Relaxed structures: P-421m AgYTe2(001) on Ia-3 Ho2O3(100)

2 cells of AgYTe2(001) on 1 of Ho2O3(100), with [110] along [001]; the film is strained by +4.2% and +4.2% in the plane and −4.7% along its normal. The learned potential PET-MAD placed the film on the substrate, for up to three pairs of terminations. DFT then relaxed up to 6 Å on each side of the interface, with the rest of the substrate held and the rest of the film rigid, and the same atoms of each slab alone.

The interface (20 Ag, 64 Ho, 96 O, 40 Te and 20 Y atoms), relaxed in r2SCAN+rVV10:
240
Lattice="10.4998 0 0 0 10.4998 0 0 0 57.6" pbc="T T F"
O 3.677 9.161 6.78
Ho 0.557 2.862 8.006
Ho 4.654 7.754 7.966
Ho 2.779 10.313 8.294
Ho 7.86 5.265 8.52
O 9.245 3.52 8.759
O 6.533 6.981 8.807
O 3.991 1.462 9.117
O 1.083 1.261 9.188
O 1.555 4.096 9.201
O 3.67 6.383 9.22
O 1.288 8.959 9.185
O 4.166 9.145 9.571
O 6.629 4.068 9.677
O 9.12 6.418 9.708
O 7.635 0.222 9.832
Ho 5.385 0.322 10.467
Ho 7.992 2.403 10.469
Ho 2.751 2.59 10.519
Ho 7.696 7.997 10.514
Ho 0.023 10.147 10.507
Ho 0.01 4.958 10.629
Ho 5.2 5.531 10.573
Ho 2.555 7.813 10.552
O 4.124 3.954 11.611
O 9.545 1.265 11.674
O 1.098 6.508 11.668
O 6.269 9.219 11.739
O 3.699 1.117 11.94
O 8.922 4.049 11.895
O 6.831 6.456 11.873
O 9.211 8.884 11.881
O 6.561 1.648 12.015
O 1.302 3.641 12.027
O 1.528 9.398 11.952
O 3.953 6.789 12.078
Ho 7.875 0.004 12.811
Ho 2.616 5.223 12.902
Ho 4.937 2.592 13.202
Ho 10.196 2.64 13.22
Ho 5.541 7.85 13.235
Ho 0.303 7.9 13.206
Ho 2.625 0 13.573
Ho 7.875 5.25 13.573
O 1.265 1.594 14.373
O 6.515 3.656 14.373
O 9.235 6.844 14.373
O 3.985 8.906 14.373
O 8.906 1.14 14.497
O 3.656 4.11 14.497
O 1.594 6.39 14.497
O 6.844 9.36 14.497
O 4.11 1.265 14.826
O 9.36 3.985 14.826
O 6.39 6.515 14.826
O 1.14 9.235 14.826
Ho 0 0.34 15.857
Ho 2.625 2.625 15.857
Ho 7.875 2.625 15.857
Ho 5.25 4.91 15.857
Ho 0 5.59 15.857
Ho 2.625 7.875 15.857
Ho 7.875 7.875 15.857
Ho 5.25 10.159 15.857
O 6.39 1.265 16.888
O 1.14 3.985 16.888
O 4.11 6.515 16.888
O 9.36 9.235 16.888
O 1.594 1.14 17.217
O 6.844 4.11 17.217
O 8.906 6.39 17.217
O 3.656 9.36 17.217
O 9.235 1.594 17.342
O 3.985 3.656 17.342
O 1.265 6.844 17.342
O 6.515 8.906 17.342
Ho 7.875 0 18.142
Ho 2.625 5.25 18.142
Ho 0.34 2.625 18.482
Ho 5.59 2.625 18.482
Ho 4.91 7.875 18.482
Ho 10.159 7.875 18.482
Ho 2.625 0 18.823
Ho 7.875 5.25 18.823
O 3.985 1.594 19.622
O 9.235 3.656 19.622
O 6.515 6.844 19.622
O 1.265 8.906 19.622
O 6.844 1.14 19.747
O 1.594 4.11 19.747
O 3.656 6.39 19.747
O 8.906 9.36 19.747
O 1.14 1.265 20.076
O 6.39 3.985 20.076
O 9.36 6.515 20.076
O 4.11 9.235 20.076
Ho 5.25 0.34 21.107
Ho 2.625 2.625 21.107
Ho 7.875 2.625 21.107
Ho 0 4.91 21.107
Ho 5.25 5.59 21.107
Ho 2.625 7.875 21.107
Ho 7.875 7.875 21.107
Ho 0 10.159 21.107
O 9.36 1.265 22.138
O 4.11 3.985 22.138
O 1.14 6.515 22.138
O 6.39 9.235 22.138
O 3.656 1.14 22.467
O 8.906 4.11 22.467
O 6.844 6.39 22.467
O 1.594 9.36 22.467
O 6.515 1.594 22.592
O 1.265 3.656 22.592
O 3.985 6.844 22.592
O 9.235 8.906 22.592
Ho 2.625 5.27 23.367
Ho 7.862 10.489 23.389
Ho 4.943 2.633 23.725
Ho 10.168 2.62 23.729
Ho 0.339 7.876 23.739
Ho 5.584 7.89 23.72
Ho 2.609 0.012 24.093
Ho 7.871 5.253 24.06
O 9.216 6.851 24.833
O 3.975 8.938 24.84
O 6.535 3.664 24.877
O 8.905 1.12 25.009
O 1.238 1.573 25.04
O 3.675 4.138 24.986
O 1.607 6.4 24.976
O 6.823 9.368 25.006
O 4.104 1.284 25.317
O 9.395 3.986 25.279
O 6.345 6.534 25.313
O 1.121 9.239 25.375
Ho 2.69 2.772 26.279
Ho 0.018 5.56 26.328
Ho 2.657 7.879 26.346
Ho 10.35 0.324 26.357
Ho 7.954 2.712 26.426
Ho 5.288 4.947 26.401
Ho 7.836 7.836 26.366
Ho 5.239 10.19 26.36
O 6.5 1.235 27.339
O 1.318 4.087 27.316
O 9.209 9.29 27.442
O 6.82 4.099 27.62
O 4.05 6.486 27.584
O 8.998 6.472 27.589
O 3.702 9.292 27.657
O 4 3.58 27.807
O 1.319 6.907 27.827
O 9.466 1.656 27.885
O 6.478 8.829 27.926
Ho 2.592 5.164 28.638
Ho 7.786 0.092 28.683
Ho 10.143 7.711 28.781
Ho 5.775 2.814 28.928
Y 4.805 8.119 29.006
O 7.636 2.044 29.756
Y 9.576 2.494 30.074
Te 4.984 0.305 30.657
Te 10.261 10.042 30.748
Te 4.975 5.092 30.832
Te 0.009 5.435 30.763
Ag 2.473 10.396 32.023
Ag 7.63 5.19 32.203
Ag 2.491 5.182 32.268
Ag 7.352 10.47 32.28
Y 4.958 2.593 32.849
Te 1.898 2.49 32.922
Y 10.371 7.779 32.933
Te 8.16 2.583 33.027
Te 7.329 7.798 33.104
Te 2.89 7.86 33.09
Te 5.091 0.408 35.037
Te 5.075 4.718 35.066
Te 10.349 5.616 35.089
Te 10.334 9.982 35.078
Y 10.339 2.555 35.297
Y 5.09 7.805 35.297
Ag 2.467 5.178 36.24
Ag 7.718 5.179 36.245
Ag 2.468 10.429 36.245
Ag 7.717 10.428 36.24
Y 5.091 2.554 37.193
Y 10.341 7.803 37.193
Te 2.002 2.554 37.459
Te 8.175 2.555 37.456
Te 2.926 7.805 37.456
Te 7.252 7.804 37.459
Te 5.086 0.39 39.449
Te 5.095 4.717 39.447
Te 10.336 5.64 39.449
Te 10.345 9.966 39.447
Y 10.339 2.555 39.713
Y 5.09 7.805 39.713
Ag 2.467 5.178 40.656
Ag 7.718 5.179 40.661
Ag 2.468 10.429 40.661
Ag 7.717 10.428 40.656
Y 5.091 2.554 41.609
Y 10.341 7.803 41.609
Te 2.002 2.554 41.874
Te 8.175 2.555 41.872
Te 2.926 7.805 41.872
Te 7.252 7.804 41.874
Te 5.086 0.39 43.864
Te 5.095 4.717 43.862
Te 10.336 5.64 43.864
Te 10.345 9.966 43.862
Y 10.339 2.555 44.129
Y 5.09 7.805 44.129
Ag 2.467 5.178 45.071
Ag 7.718 5.179 45.076
Ag 2.468 10.429 45.076
Ag 7.717 10.428 45.071
Y 5.091 2.554 46.024
Y 10.341 7.803 46.024
Te 2.002 2.554 46.29
Te 8.175 2.555 46.287
Te 2.926 7.805 46.287
Te 7.252 7.804 46.29
Te 5.09 0.313 48.204
Te 5.087 4.801 48.199
Te 10.34 5.562 48.204
Te 10.337 10.051 48.199
Y 10.339 2.558 48.707
Y 5.089 7.808 48.707
Ag 2.466 5.185 49.534
Ag 7.712 5.185 49.527
Ag 2.462 10.434 49.527
Ag 7.716 10.435 49.534
Y 5.088 2.558 50.069
Y 10.338 7.808 50.069
Te 2.158 2.561 50.768
Te 8.012 2.564 50.77
Te 2.763 7.814 50.77
Te 7.408 7.811 50.768

The strained slab of P-421m AgYTe2(001) alone (20 Ag, 40 Te and 20 Y atoms), relaxed in r2SCAN+rVV10:
80
Lattice="10.4998 0 0 0 10.4998 0 0 0 33.6" pbc="T T F"
Te 5.092 0.253 6.663
Te 5.091 4.872 6.665
Te 10.341 5.502 6.664
Te 10.342 10.122 6.665
Y 10.337 2.562 7.367
Y 5.087 7.813 7.367
Ag 2.468 5.184 7.918
Ag 7.721 5.19 7.917
Ag 2.473 10.447 7.918
Ag 7.718 10.431 7.919
Y 5.085 2.562 8.715
Y 10.335 7.812 8.715
Te 2.069 2.562 9.257
Te 8.103 2.561 9.252
Te 2.853 7.814 9.252
Te 7.319 7.811 9.257
Te 5.084 0.422 11.146
Te 5.084 4.701 11.147
Te 10.334 5.672 11.146
Te 10.334 9.951 11.147
Y 10.331 2.562 11.444
Y 5.082 7.812 11.444
Ag 2.459 5.185 12.386
Ag 7.71 5.186 12.392
Ag 2.46 10.436 12.392
Ag 7.709 10.435 12.386
Y 5.083 2.56 13.339
Y 10.333 7.81 13.339
Te 1.994 2.561 13.605
Te 8.168 2.562 13.602
Te 2.918 7.812 13.602
Te 7.244 7.811 13.605
Te 5.078 0.397 15.595
Te 5.087 4.723 15.593
Te 10.328 5.647 15.595
Te 10.337 9.973 15.593
Y 10.331 2.562 15.859
Y 5.082 7.812 15.859
Ag 2.459 5.185 16.802
Ag 7.71 5.186 16.807
Ag 2.46 10.436 16.807
Ag 7.709 10.435 16.802
Y 5.083 2.56 17.755
Y 10.333 7.81 17.755
Te 1.994 2.561 18.02
Te 8.168 2.562 18.018
Te 2.918 7.812 18.018
Te 7.244 7.811 18.02
Te 5.078 0.397 20.01
Te 5.087 4.723 20.009
Te 10.328 5.647 20.01
Te 10.337 9.973 20.009
Y 10.331 2.562 20.275
Y 5.082 7.812 20.275
Ag 2.459 5.185 21.217
Ag 7.71 5.186 21.223
Ag 2.46 10.436 21.223
Ag 7.709 10.435 21.217
Y 5.083 2.56 22.17
Y 10.333 7.81 22.17
Te 1.994 2.561 22.436
Te 8.168 2.562 22.433
Te 2.918 7.812 22.433
Te 7.244 7.811 22.436
Te 5.079 4.808 24.346
Te 10.329 10.058 24.346
Te 5.082 0.32 24.35
Te 10.332 5.569 24.35
Y 10.331 2.565 24.853
Y 5.081 7.815 24.853
Ag 2.458 5.192 25.68
Ag 7.704 5.191 25.673
Ag 2.454 10.441 25.673
Ag 7.708 10.442 25.68
Y 5.08 2.565 26.215
Y 10.33 7.815 26.215
Te 2.15 2.568 26.915
Te 8.005 2.571 26.916
Te 2.755 7.821 26.916
Te 7.4 7.818 26.915

The interface (20 Ag, 64 Ho, 96 O, 40 Te and 20 Y atoms), relaxed in r2SCAN+rVV10:
240
Lattice="10.4998 0 0 0 10.4998 0 0 0 57.6" pbc="T T F"
O 8.845 6.673 6.651
O 3.603 9.084 6.651
Ho 4.662 7.722 7.816
Ho 9.909 8.031 7.817
Ho 8.025 5.358 8.089
Ho 2.775 10.396 8.088
O 6.487 6.925 8.836
O 1.237 8.829 8.832
O 4.114 1.453 8.961
O 9.361 3.801 8.958
O 3.587 6.316 9.022
O 8.838 9.434 9.025
O 1.332 1.176 9.36
O 6.581 4.077 9.362
O 9.347 6.61 9.414
O 4.095 9.141 9.413
Ho 2.735 2.486 10.306
Ho 7.984 2.767 10.307
Ho 5.275 5.522 10.323
Ho 0.026 10.231 10.322
Ho 5.154 0.298 10.447
Ho 10.405 4.952 10.445
Ho 2.553 7.793 10.381
Ho 7.806 7.957 10.384
O 9.376 1.296 11.445
O 4.125 3.955 11.447
O 1.107 6.496 11.481
O 6.358 9.255 11.482
O 6.526 1.61 11.683
O 1.275 3.642 11.685
O 3.657 1.135 11.78
O 8.909 4.117 11.78
O 6.844 6.392 11.764
O 1.592 9.36 11.762
O 3.962 6.815 11.889
O 9.213 8.938 11.892
Ho 7.878 0.021 12.683
Ho 2.629 5.23 12.683
Ho 4.944 2.639 13.022
Ho 10.195 2.611 13.022
Ho 5.569 7.843 13.04
Ho 0.319 7.907 13.039
Ho 2.625 0 13.401
Ho 7.875 5.25 13.401
O 1.265 1.594 14.201
O 6.515 3.656 14.201
O 9.235 6.844 14.201
O 3.985 8.906 14.201
O 8.906 1.14 14.325
O 3.656 4.11 14.325
O 1.594 6.39 14.325
O 6.844 9.36 14.325
O 4.11 1.265 14.654
O 9.36 3.985 14.654
O 6.39 6.515 14.654
O 1.14 9.235 14.654
Ho 0 0.34 15.685
Ho 2.625 2.625 15.685
Ho 7.875 2.625 15.685
Ho 5.25 4.91 15.685
Ho 0 5.59 15.685
Ho 2.625 7.875 15.685
Ho 7.875 7.875 15.685
Ho 5.25 10.159 15.685
O 6.39 1.265 16.717
O 1.14 3.985 16.717
O 4.11 6.515 16.717
O 9.36 9.235 16.717
O 1.594 1.14 17.045
O 6.844 4.11 17.045
O 8.906 6.39 17.045
O 3.656 9.36 17.045
O 9.235 1.594 17.17
O 3.985 3.656 17.17
O 1.265 6.844 17.17
O 6.515 8.906 17.17
Ho 7.875 0 17.97
Ho 2.625 5.25 17.97
Ho 0.34 2.625 18.31
Ho 5.59 2.625 18.31
Ho 4.91 7.875 18.31
Ho 10.159 7.875 18.31
Ho 2.625 0 18.651
Ho 7.875 5.25 18.651
O 3.985 1.594 19.451
O 9.235 3.656 19.451
O 6.515 6.844 19.451
O 1.265 8.906 19.451
O 6.844 1.14 19.575
O 1.594 4.11 19.575
O 3.656 6.39 19.575
O 8.906 9.36 19.575
O 1.14 1.265 19.904
O 6.39 3.985 19.904
O 9.36 6.515 19.904
O 4.11 9.235 19.904
Ho 5.25 0.34 20.935
Ho 2.625 2.625 20.935
Ho 7.875 2.625 20.935
Ho 0 4.91 20.935
Ho 5.25 5.59 20.935
Ho 2.625 7.875 20.935
Ho 7.875 7.875 20.935
Ho 0 10.159 20.935
O 9.36 1.265 21.966
O 4.11 3.985 21.966
O 1.14 6.515 21.966
O 6.39 9.235 21.966
O 3.656 1.14 22.295
O 8.906 4.11 22.295
O 6.844 6.39 22.295
O 1.594 9.36 22.295
O 6.515 1.594 22.42
O 1.265 3.656 22.42
O 3.985 6.844 22.42
O 9.235 8.906 22.42
Ho 7.894 0.033 23.203
Ho 2.645 5.217 23.203
Ho 4.923 2.642 23.564
Ho 10.173 2.607 23.564
Ho 0.315 7.888 23.566
Ho 5.565 7.86 23.566
Ho 7.877 5.268 23.922
Ho 2.628 10.48 23.922
O 1.285 1.557 24.683
O 6.535 3.691 24.684
O 8.911 1.162 24.81
O 3.66 4.086 24.81
O 1.599 6.381 24.794
O 6.849 9.367 24.793
O 9.243 6.841 24.892
O 3.993 8.906 24.893
O 4.147 1.243 25.116
O 9.397 4.005 25.116
O 6.377 6.537 25.14
O 1.127 9.21 25.14
Ho 0.126 5.54 26.122
Ho 5.376 10.207 26.122
Ho 10.48 0.312 26.228
Ho 2.679 2.542 26.193
Ho 7.93 2.706 26.194
Ho 5.23 4.935 26.229
Ho 2.517 7.74 26.219
Ho 7.767 8.007 26.218
O 6.487 1.324 27.148
O 1.236 3.922 27.15
O 3.829 6.317 27.111
O 9.079 9.43 27.11
O 1.605 1.133 27.561
O 4.039 3.54 27.65
O 6.854 4.113 27.561
O 1.153 6.744 27.567
O 6.403 9.002 27.566
O 9.29 1.707 27.65
Ho 2.474 5.277 28.463
Ho 7.724 10.469 28.462
Ho 0.433 2.53 28.704
Ho 5.681 2.714 28.704
O 5.693 0.645 29.616
O 0.447 4.596 29.622
Te 3.672 7.469 30.621
Te 8.922 8.27 30.616
Y 4.268 0.021 30.89
Te 8.63 2.192 30.925
Te 3.387 3.049 30.928
Y 9.52 5.22 30.894
Ag 6.321 7.819 31.863
Ag 1.069 7.929 31.85
Ag 0.569 2.596 32.55
Ag 5.859 2.645 32.487
Y 3.827 5.368 32.87
Y 9.071 10.365 32.868
Te 1.631 0 33.016
Te 6.884 5.246 33.02
Te 0.73 5.344 33.324
Te 5.977 10.399 33.321
Te 8.941 2.128 35.147
Te 3.693 3.108 35.147
Te 3.682 7.418 35.178
Te 8.931 8.32 35.177
Y 8.922 5.244 35.416
Y 3.672 10.494 35.416
Ag 1.05 2.619 36.363
Ag 6.299 2.618 36.358
Ag 1.049 7.868 36.358
Ag 6.3 7.869 36.363
Y 3.674 5.243 37.311
Y 8.923 10.492 37.311
Te 0.585 5.243 37.577
Te 6.758 5.244 37.574
Te 1.508 10.494 37.574
Te 5.835 10.493 37.577
Te 8.928 2.156 39.565
Te 3.669 3.079 39.566
Te 3.678 7.406 39.565
Te 8.919 8.329 39.566
Y 8.922 5.244 39.831
Y 3.672 10.494 39.831
Ag 1.05 2.619 40.779
Ag 6.299 2.618 40.774
Ag 1.049 7.868 40.774
Ag 6.3 7.869 40.779
Y 3.674 5.243 41.727
Y 8.923 10.492 41.727
Te 0.585 5.243 41.992
Te 6.758 5.244 41.99
Te 1.508 10.494 41.99
Te 5.835 10.493 41.992
Te 8.928 2.156 43.981
Te 3.669 3.079 43.982
Te 3.678 7.406 43.981
Te 8.919 8.329 43.982
Y 8.922 5.244 44.247
Y 3.672 10.494 44.247
Ag 1.05 2.619 45.194
Ag 6.299 2.618 45.189
Ag 1.049 7.868 45.189
Ag 6.3 7.869 45.194
Y 3.674 5.243 46.142
Y 8.923 10.492 46.142
Te 0.585 5.243 46.408
Te 6.758 5.244 46.405
Te 1.508 10.494 46.405
Te 5.835 10.493 46.408
Te 8.919 2.24 48.318
Te 3.673 3.002 48.322
Te 3.67 7.49 48.318
Te 8.922 8.252 48.322
Y 8.922 5.247 48.825
Y 3.672 10.497 48.825
Ag 1.045 2.624 49.645
Ag 6.295 7.874 49.645
Ag 6.298 2.624 49.652
Ag 1.048 7.874 49.652
Y 3.671 5.248 50.187
Y 8.92 10.497 50.187
Te 1.345 0.003 50.888
Te 5.991 0.001 50.887
Te 0.741 5.25 50.887
Te 6.595 5.253 50.888
